Relaxed point defects in ScZr3N (Pm-3m)

Each is one defect in a periodic cell, named by the atoms that it adds and removes. Nearby atoms may have rearranged, and its site needn't be the most stable one. Unless it was free, the lattice is the bulk crystal's, which may come from another functional.

One interstitial He atom (HeN10Sc10Zr30), relaxed in r2SCAN with the lattice free:
51
Lattice="-0.0014 9.1459 0.0006 9.1462 4.5718 4.577 4.5705 4.5716 -9.1485" pbc="T T T"
Zr 4.555 6.825 -6.851
Zr 9.118 11.401 -6.852
N 6.833 11.453 -6.855
Zr 6.846 13.705 -6.86
N 6.829 6.83 -6.846
Zr 6.74 9.205 -6.758
Zr 4.538 11.426 -6.835
Zr 9.201 15.887 -6.766
Sc 4.544 4.55 -4.552
Zr 6.843 6.832 -4.571
Sc 4.54 9.131 -4.558
Sc 9.129 9.129 -4.577
Zr 6.822 11.425 -4.555
Zr 11.419 11.391 -4.566
Sc 13.701 13.688 -4.56
Zr 11.417 15.958 -4.562
Sc 13.681 18.256 -4.582
Sc 9.144 13.678 -4.549
N 2.257 2.262 -2.321
Zr 2.25 4.546 -2.266
N 2.268 6.835 -2.286
Zr 4.553 6.837 -2.293
N 6.846 6.844 -2.298
Zr 9.128 6.827 -2.281
Zr 2.247 9.112 -2.304
Zr 6.835 9.127 -2.294
Zr 11.399 9.12 -2.283
Zr 4.54 11.412 -2.267
N 6.838 11.414 -2.281
Zr 9.129 11.399 -2.273
N 11.421 11.404 -2.278
Zr 6.847 13.696 -2.28
Zr 11.418 13.686 -2.257
N 11.411 15.984 -2.285
Zr 2.169 2.167 -0.075
Sc 4.611 4.621 -0.065
Zr 2.253 6.83 0.008
Zr 6.84 6.854 -0.01
Zr 11.402 6.85 -0.001
Sc 4.55 9.122 -0.004
Sc 9.121 9.123 -0.007
Zr 6.817 11.388 0.004
Zr 11.409 11.387 0.011
Sc 9.118 13.687 -0.006
He 3.54 3.539 1.011
Zr 6.817 4.541 2.28
N 6.837 6.833 2.28
Zr 9.11 6.81 2.278
Zr 6.848 9.109 2.314
N 6.872 11.404 2.29
Zr 9.129 11.399 2.28

One interstitial H atom (HN16Sc16Zr48), relaxed in r2SCAN with the lattice free:
81
Lattice="9.1379 0 9.1336 0 9.1379 9.1336 -18.2758 -18.2758 -18.2672" pbc="T T T"
Zr -15.979 -15.981 -13.705
Zr -13.698 -15.988 -11.421
Zr -15.986 -13.701 -11.421
Zr -11.418 -15.981 -9.138
Sc -13.698 -13.701 -9.143
Zr -15.979 -11.42 -9.138
Zr -11.412 -11.414 -9.14
Zr -9.13 -15.969 -6.854
Zr -11.415 -13.697 -6.854
Zr -13.694 -11.417 -6.854
N -11.413 -11.415 -6.854
Zr -9.13 -11.418 -6.854
Zr -15.967 -9.132 -6.854
Zr -11.416 -9.132 -6.854
Sc -9.13 -13.697 -4.572
Zr -11.412 -11.414 -4.569
Zr -6.847 -11.414 -4.569
Sc -13.695 -9.132 -4.572
Sc -9.13 -9.132 -4.568
Zr -11.412 -6.849 -4.569
Zr -6.847 -6.849 -4.569
Zr -9.13 -11.414 -2.279
N -6.846 -11.415 -2.285
Zr -4.561 -11.414 -2.288
Zr -11.411 -9.132 -2.279
Zr -6.848 -9.132 -2.279
N -11.413 -6.848 -2.285
Zr -9.13 -6.85 -2.279
N -6.846 -6.848 -2.285
Zr -4.561 -6.85 -2.288
Zr -11.411 -4.563 -2.288
Zr -6.848 -4.563 -2.288
Sc -4.557 -9.132 -0.003
Zr -6.841 -6.843 -0.004
Zr -2.274 -6.849 -0.007
Sc -9.13 -4.559 -0.003
Sc -4.561 -4.563 -0.009
Zr -6.847 -2.276 -0.007
Zr -2.28 -2.282 -0.004
Sc 0.008 0.006 0.015
N -6.84 -6.842 2.279
Zr -4.557 -6.847 2.279
N -2.275 -6.848 2.279
Zr 0.008 -6.845 2.279
Zr -6.844 -4.559 2.279
Zr -2.277 -4.567 2.279
N -6.846 -2.277 2.279
Zr -4.565 -2.279 2.279
N -2.281 -2.283 2.279
Zr 0.008 -2.294 2.279
Zr -6.843 0.006 2.279
Zr -2.292 0.006 2.279
H 0.008 0.006 2.279
Sc 0.008 0.006 4.544
Sc -4.561 -4.563 4.567
Sc 0.008 -4.566 4.561
Zr -2.28 -2.282 4.563
Zr 2.297 -2.282 4.563
Sc -4.564 0.006 4.561
Zr -2.28 2.295 4.563
N -2.275 -2.277 6.843
Zr 0.008 -2.276 6.837
N 2.292 -2.277 6.843
Zr 4.577 -2.276 6.846
Zr -2.274 0.006 6.837
Zr 2.29 0.006 6.837
N -2.275 2.289 6.843
Zr 0.008 2.288 6.837
N 2.292 2.289 6.843
Zr -2.273 4.575 6.846
Sc 0.008 0.006 9.126
Sc 4.574 0.006 9.131
Zr 2.291 2.289 9.127
Sc 0.008 4.572 9.131
N 2.292 2.29 11.413
Zr 4.573 2.291 11.413
N 6.857 2.296 11.413
Zr 2.294 4.571 11.413
N 2.298 6.854 11.413
Sc 4.577 4.575 13.701
N 6.863 6.861 15.982

One interstitial C atom (CN16Sc16Zr48), relaxed in r2SCAN with the lattice free:
81
Lattice="-9.1225 -9.1576 0 -9.1225 0 -9.1576 -18.245 -18.3151 -18.3151" pbc="T T T"
N -34.222 -25.212 -25.215
Zr -29.694 -22.909 -25.206
N -29.665 -20.623 -25.198
Zr -29.694 -25.203 -22.912
Sc -27.415 -22.909 -22.912
N -29.665 -25.195 -20.626
N -29.665 -20.623 -20.626
Zr -27.389 -20.629 -20.632
N -25.1 -20.629 -20.632
Zr -25.1 -18.351 -20.623
N -25.1 -16.054 -20.61
Zr -22.801 -16.09 -20.574
Zr -20.572 -13.751 -20.618
Zr -25.1 -20.619 -18.355
Sc -27.393 -22.909 -18.344
Sc -27.378 -18.33 -18.334
Sc -22.821 -18.33 -18.334
Zr -25.1 -16.041 -18.312
Zr -20.538 -16.039 -18.334
Sc -22.807 -13.751 -18.323
Zr -20.538 -11.464 -18.334
N -25.1 -20.606 -16.057
Zr -22.801 -20.57 -16.094
Zr -18.275 -16.09 -16.094
Zr -18.275 -11.413 -16.094
Zr -25.1 -18.309 -16.044
Zr -20.538 -18.33 -16.042
Zr -22.81 -16.031 -16.035
N -20.534 -16.037 -16.041
Zr -20.505 -13.751 -16.049
Zr -15.977 -13.751 -15.998
N -20.534 -11.465 -16.041
Zr -20.572 -20.615 -13.755
Sc -22.807 -18.319 -13.755
Sc -18.27 -18.341 -13.755
Zr -20.505 -16.045 -13.755
Zr -15.977 -15.995 -13.755
Sc -22.784 -13.751 -13.755
Sc -18.232 -13.751 -13.755
C -15.977 -13.751 -13.755
Sc -13.722 -13.751 -13.755
Zr -20.505 -11.457 -13.755
Zr -15.977 -11.508 -13.755
Zr -15.977 -6.883 -13.755
Zr -20.538 -18.33 -11.467
N -20.534 -16.037 -11.469
Zr -20.505 -13.751 -11.461
Zr -15.977 -13.751 -11.511
N -20.534 -11.465 -11.469
N -15.977 -11.449 -11.452
Zr -15.977 -9.151 -11.465
Zr -13.688 -6.874 -11.475
Zr -18.275 -16.09 -11.416
Zr -18.275 -11.413 -11.416
Zr -13.679 -11.413 -11.416
Zr -15.977 -11.462 -9.155
Sc -18.255 -9.173 -9.176
Sc -13.699 -9.173 -9.176
Zr -15.977 -6.883 -9.197
Zr -11.416 -6.881 -9.176
Sc -13.684 -4.594 -9.187
Sc -9.148 -4.594 -9.165
Zr -11.416 -2.306 -9.176
Zr -15.977 -13.751 -6.886
Zr -13.688 -11.471 -6.877
Zr -15.977 -9.194 -6.887
Zr -11.416 -9.173 -6.884
Zr -13.679 -6.933 -6.936
N -11.42 -6.88 -6.883
Zr -9.144 -6.874 -6.877
N -6.855 -6.874 -6.877
Zr -9.144 -2.314 -6.877
N -6.855 -2.314 -6.877
Sc -13.684 -9.183 -4.597
Sc -9.148 -9.162 -4.597
Zr -6.855 -2.305 -4.597
Zr -11.416 -9.173 -2.31
Zr -9.144 -6.874 -2.317
N -6.855 -6.874 -2.317
Zr -6.855 -4.594 -2.308
Zr -4.565 -2.314 -2.317

One interstitial B atom (BN16Sc16Zr48), relaxed in r2SCAN with the lattice free:
81
Lattice="-9.1174 -9.1694 0 -9.1174 0 -9.1694 -18.2348 -18.3387 -18.3387" pbc="T T T"
N -34.203 -25.256 -25.26
Sc -31.894 -22.938 -22.942
Sc -27.401 -22.938 -22.942
Sc -27.38 -18.369 -22.942
Zr -25.086 -16.071 -22.942
N -29.648 -25.229 -20.651
Zr -27.375 -20.654 -20.657
N -25.086 -20.656 -20.66
Zr -25.086 -18.379 -20.648
N -25.086 -16.087 -20.624
Zr -22.789 -16.101 -20.61
Zr -20.555 -13.769 -20.638
Sc -27.38 -22.938 -18.373
Zr -25.086 -20.644 -18.382
Sc -27.365 -18.354 -18.357
Sc -22.806 -18.354 -18.357
Zr -20.527 -16.063 -18.357
Zr -25.086 -16.063 -18.332
Sc -22.791 -13.769 -18.342
Zr -25.086 -22.938 -16.074
N -25.086 -20.621 -16.09
Zr -22.789 -20.607 -16.104
N -20.531 -20.648 -16.063
Zr -20.527 -18.354 -16.066
Zr -25.086 -18.328 -16.067
Zr -22.796 -16.053 -16.057
N -20.523 -16.059 -16.063
Zr -18.265 -16.101 -16.104
Zr -20.499 -13.769 -16.076
N -20.523 -11.479 -16.063
Zr -18.265 -11.437 -16.104
Zr -20.555 -20.635 -13.772
Sc -22.791 -18.338 -13.772
Zr -20.499 -16.072 -13.772
Sc -22.77 -13.769 -13.772
Sc -18.278 -13.769 -13.772
B -15.968 -13.769 -13.772
Zr -20.499 -11.466 -13.772
Zr -15.968 -11.467 -13.772
N -20.531 -20.648 -11.482
Zr -20.527 -18.354 -11.479
N -20.523 -16.059 -11.482
Zr -20.499 -13.769 -11.469
Zr -15.968 -13.769 -11.471
N -20.523 -11.479 -11.482
N -15.968 -11.451 -11.455
Zr -15.968 -9.159 -11.478
Zr -13.679 -6.884 -11.488
Zr -18.265 -16.101 -11.441
Zr -18.265 -11.437 -11.441
Zr -13.672 -11.437 -11.441
Zr -15.968 -11.475 -9.162
Zr -11.409 -11.475 -9.188
Sc -18.248 -9.184 -9.188
Sc -13.689 -9.184 -9.188
Zr -15.968 -6.894 -9.213
Zr -11.409 -6.893 -9.188
Sc -13.673 -4.6 -9.203
Sc -9.146 -4.6 -9.172
Zr -15.968 -13.769 -6.892
Zr -13.679 -11.485 -6.887
Zr -15.968 -9.21 -6.897
Zr -11.409 -9.184 -6.897
Zr -13.672 -6.931 -6.935
N -11.413 -6.89 -6.894
Zr -9.14 -6.884 -6.887
N -6.851 -6.882 -6.885
Zr -11.437 -4.6 -6.906
Zr -9.14 -2.315 -6.887
N -6.851 -2.318 -6.885
Sc -13.673 -9.2 -4.603
Sc -9.146 -9.169 -4.603
Zr -11.437 -6.903 -4.603
Zr -6.851 -6.888 -4.603
Zr -6.851 -2.311 -4.603
Zr -11.409 -9.184 -2.309
Zr -9.14 -6.884 -2.319
N -6.851 -6.882 -2.321
Zr -6.851 -4.6 -2.314
Zr -4.562 -2.315 -2.319
Zr -2.292 -2.306 -0.018

One interstitial O atom (N16OSc16Zr48), relaxed in r2SCAN with the lattice free:
81
Lattice="9.1429 0 9.127 0 9.1429 9.127 -18.2859 -18.2859 -18.2539" pbc="T T T"
Zr -15.97 -15.965 -13.683
Zr -13.713 -15.996 -11.406
N -11.425 -15.996 -11.399
Zr -16 -13.708 -11.406
Zr -11.426 -13.708 -11.406
N -16.001 -11.42 -11.399
Zr -11.456 -15.965 -9.129
Sc -13.713 -13.708 -9.122
Zr -15.97 -11.451 -9.129
Zr -11.419 -11.415 -9.129
N -6.857 -15.995 -6.842
Zr -11.423 -13.698 -6.842
Zr -6.86 -13.698 -6.842
Zr -13.703 -11.418 -6.842
N -11.424 -11.419 -6.842
Zr -9.142 -11.422 -6.842
N -6.859 -11.419 -6.842
Zr -11.427 -9.137 -6.842
Zr -6.857 -9.137 -6.842
Zr -13.703 -6.855 -6.842
N -11.424 -6.854 -6.842
N -6.859 -6.854 -6.842
Sc -9.142 -13.7 -4.555
Zr -11.419 -11.415 -4.556
Zr -6.864 -11.415 -4.556
Sc -13.705 -9.137 -4.555
Sc -4.579 -9.137 -4.555
Zr -11.419 -6.859 -4.556
Zr -6.864 -6.859 -4.556
Sc -9.142 -4.574 -4.555
Sc -9.142 -9.137 -4.543
Zr -4.57 -11.421 -2.279
Zr -6.861 -9.137 -2.258
Zr -9.142 -6.857 -2.258
N -6.858 -6.854 -2.272
Zr -4.57 -6.853 -2.279
Zr -6.858 -4.565 -2.279
Zr -2.283 -4.565 -2.279
N -2.282 -2.277 -2.272
Sc -4.562 -9.137 -0.003
Zr -2.277 -6.859 -0.002
Zr -6.827 -6.823 -0.002
Sc -9.142 -4.557 -0.003
Sc -4.57 -4.565 0.005
Zr -6.864 -2.272 -0.002
Zr -2.313 -2.308 -0.002
Sc 0.001 0.006 0.085
Zr 0.001 -6.852 2.285
Zr -2.28 -4.575 2.285
Zr 2.283 -4.575 2.285
Zr -4.58 -2.275 2.285
N -2.283 -2.278 2.285
Zr 0.001 -2.27 2.285
N 2.286 -2.278 2.285
Zr -2.275 0.006 2.285
O 0.001 0.006 2.285
Zr 2.277 0.006 2.285
Zr -4.58 2.288 2.285
Zr 0.001 2.282 2.285
Sc 0.001 0.006 4.484
Sc -4.57 -4.565 4.564
Zr -2.313 -2.308 4.571
Zr 2.316 -2.308 4.571
Zr -2.313 2.32 4.571
N -2.282 -2.277 6.841
Zr 0.001 -2.274 6.828
N 2.285 -2.277 6.841
Zr 4.573 -2.278 6.848
Zr -2.279 0.006 6.828
Zr 2.281 0.006 6.828
N -2.282 2.289 6.841
Zr 0.001 2.286 6.828
N 2.285 2.289 6.841
Zr 6.864 0.006 6.868
Zr 0.001 6.869 6.868
Sc 0.001 0.006 9.113
Sc 4.564 0.006 9.124
Zr 2.279 2.284 9.125
Sc 0.001 4.569 9.124
N 6.86 2.29 11.411
Sc 4.573 4.578 13.691

One interstitial Ni atom (N16NiSc16Zr48), relaxed in r2SCAN with the lattice free:
81
Lattice="-9.0756 -9.1615 0 -9.0756 0 -9.1615 -18.1512 -18.3231 -18.3231" pbc="T T T"
N -34.007 -25.229 -25.233
Zr -29.663 -22.919 -25.227
N -29.497 -20.633 -25.208
Zr -25.127 -18.352 -25.208
Zr -29.663 -25.223 -22.922
Sc -27.233 -18.351 -22.922
Zr -24.762 -16.138 -22.922
Zr -27.233 -20.783 -20.786
N -29.497 -25.204 -20.637
N -29.497 -20.633 -20.637
N -24.957 -20.633 -20.637
Zr -25.127 -18.352 -20.636
N -24.931 -16.068 -20.612
Zr -20.588 -13.757 -20.618
Zr -22.69 -20.465 -20.468
Zr -22.677 -16.224 -20.456
Zr -25.127 -25.205 -18.356
Sc -27.233 -22.919 -18.355
Zr -25.127 -20.633 -18.356
Sc -27.229 -18.338 -18.341
Sc -22.685 -18.338 -18.341
Zr -20.264 -16.04 -18.347
Sc -22.678 -13.757 -18.325
Zr -20.264 -11.474 -18.347
Zr -22.677 -20.452 -16.227
Zr -22.69 -16.211 -16.215
Zr -24.762 -22.919 -16.141
N -24.931 -20.608 -16.071
N -20.411 -16.065 -16.069
Zr -20.623 -13.757 -16.106
N -20.411 -11.449 -16.069
Zr -20.264 -18.343 -16.044
N -24.957 -16.043 -16.046
Zr -16.051 -9.162 -16.047
Zr -18.138 -15.854 -15.857
Zr -18.138 -11.661 -15.857
Zr -20.588 -20.614 -13.761
Sc -22.678 -18.322 -13.761
Zr -20.623 -16.103 -13.761
Sc -22.654 -13.757 -13.761
Sc -18.677 -13.757 -13.761
Ni -16.373 -13.757 -13.761
Sc -13.673 -13.757 -13.761
Zr -15.686 -11.377 -13.761
Zr -15.735 -6.898 -13.761
Zr -18.138 -15.854 -11.664
Zr -18.138 -11.661 -11.664
Zr -20.264 -18.343 -11.478
N -20.411 -16.065 -11.453
N -20.411 -11.449 -11.453
N -15.855 -11.447 -11.45
Zr -16.051 -9.162 -11.475
N -15.881 -6.881 -11.475
Zr -15.686 -13.757 -11.38
Zr -11.547 -4.596 -11.415
Zr -13.602 -11.291 -11.294
Zr -13.615 -7.05 -11.307
Zr -16.051 -16.043 -9.166
Zr -16.051 -11.471 -9.166
Sc -18.153 -9.177 -9.18
Sc -13.61 -9.177 -9.18
Zr -11.188 -6.879 -9.175
Sc -13.603 -4.596 -9.196
Sc -9.081 -4.596 -9.167
Zr -11.188 -2.313 -9.175
Zr -13.615 -11.303 -7.053
Zr -13.602 -7.062 -7.066
Zr -15.735 -13.757 -6.901
N -15.881 -11.472 -6.885
Zr -11.188 -9.171 -6.882
N -11.346 -6.881 -6.885
Zr -9.082 -6.732 -6.735
Zr -9.082 -2.46 -6.735
Zr -11.547 -11.412 -4.599
Sc -13.603 -9.193 -4.599
Sc -9.081 -9.163 -4.599
Sc -9.09 -4.596 -4.599
Zr -6.659 -2.294 -4.599
Zr -9.082 -6.732 -2.463
Zr -11.188 -9.171 -2.316
Zr -6.659 -4.596 -2.297
